Relaxed structures: Pm-3m HoRh(110) on F-43m AlAs(110)

3 cells of HoRh(110) on 2 of AlAs(110), with [1-11] along [001]; the film is strained by −3.0% and −3.0% in the plane and +3.4% along its normal. The learned potential PET-MAD placed the film on the substrate, for up to three pairs of terminations. DFT then relaxed up to 6 Å on each side of the interface, with the rest of the substrate held and the rest of the film rigid, and the same atoms of each slab alone.

The interface (18 Al, 18 As, 15 Ho and 15 Rh atoms), relaxed in r2SCAN+rVV10:
66
Lattice="0 5.6672 0 -8.0146 0 0 0 0 43.2" pbc="T T F"
As -6.015 4.08 7.334
As -2.008 4.08 7.334
Al -4.011 5.238 8.013
Al -0.003 5.238 8.013
Al -6.01 2.849 9.455
Al -2.003 2.849 9.455
As -4.008 1.425 9.569
As -0.001 1.425 9.569
As -6.01 4.222 11.532
As -2.003 4.222 11.532
Al -8.013 5.653 11.572
Al -4.006 5.653 11.572
As -4.007 1.417 13.555
As 0 1.417 13.555
Al -6.011 2.834 13.555
Al -2.004 2.834 13.555
Al -4.007 0 15.558
Al 0 0 15.558
As -6.011 4.25 15.558
As -2.004 4.25 15.558
As -4.007 1.417 17.562
As 0 1.417 17.562
Al -6.011 2.834 17.562
Al -2.004 2.834 17.562
As -6 4.267 19.548
Al -4 0.018 19.576
As -2.02 4.244 19.578
Al -0.013 5.648 19.557
As -0.022 1.438 21.52
Al -6.015 2.806 21.503
As -4.004 1.416 21.612
Al -2.008 2.859 21.608
As -6.119 4.195 23.507
Al -4.076 5.49 23.506
Al -7.853 0.368 23.697
As -1.955 4.208 23.658
Ho -5.072 2.219 25.565
Ho -7.825 3.896 25.781
Ho -2.278 0.407 25.85
Rh -2.513 3.116 25.938
Rh -5.016 5.115 25.853
Rh -7.64 1.167 26.012
Rh -3.728 1.277 28.197
Rh -6.384 3.117 28.201
Ho -3.739 4.096 28.231
Ho -6.368 0.283 28.254
Ho -1.051 2.205 28.337
Rh -1.048 5.029 28.273
Ho -2.383 0.308 30.701
Rh -7.726 1.252 30.701
Ho -5.054 2.197 30.701
Rh -2.383 3.142 30.701
Ho -7.726 4.086 30.701
Rh -5.054 5.031 30.701
Ho -6.392 0.307 33.182
Ho -1.049 2.196 33.182
Ho -3.72 4.085 33.182
Rh -3.721 1.252 33.274
Rh -6.392 3.142 33.274
Rh -1.049 5.03 33.274
Rh -7.731 1.25 35.469
Rh -2.388 3.139 35.469
Rh -5.06 5.028 35.469
Ho -2.385 0.312 35.778
Ho -5.056 2.201 35.778
Ho -7.728 4.09 35.778

The strained slab of Pm-3m HoRh(110) alone (15 Ho and 15 Rh atoms), relaxed in r2SCAN+rVV10:
30
Lattice="0 5.6672 0 -8.0146 0 0 0 0 24" pbc="T T F"
Ho -2.382 0.335 7.003
Ho -5.053 2.224 7.003
Ho -7.725 4.113 7.003
Rh -7.725 1.279 7.311
Rh -2.382 3.168 7.311
Rh -5.053 5.057 7.311
Ho -6.389 0.334 9.546
Rh -3.717 1.279 9.504
Ho -1.046 2.223 9.546
Rh -6.389 3.168 9.504
Ho -3.717 4.112 9.546
Rh -1.046 5.057 9.504
Ho -2.381 0.334 11.998
Rh -7.724 1.278 11.998
Ho -5.053 2.223 11.998
Rh -2.381 3.167 11.998
Ho -7.724 4.112 11.998
Rh -5.053 5.056 11.998
Ho -6.39 0.333 14.479
Ho -1.047 2.222 14.479
Ho -3.719 4.111 14.479
Rh -3.719 1.278 14.572
Rh -6.391 3.167 14.572
Rh -1.048 5.056 14.572
Rh -7.73 1.275 16.766
Rh -2.387 3.164 16.766
Rh -5.058 5.054 16.766
Ho -2.384 0.338 17.075
Ho -5.055 2.227 17.075
Ho -7.727 4.116 17.075
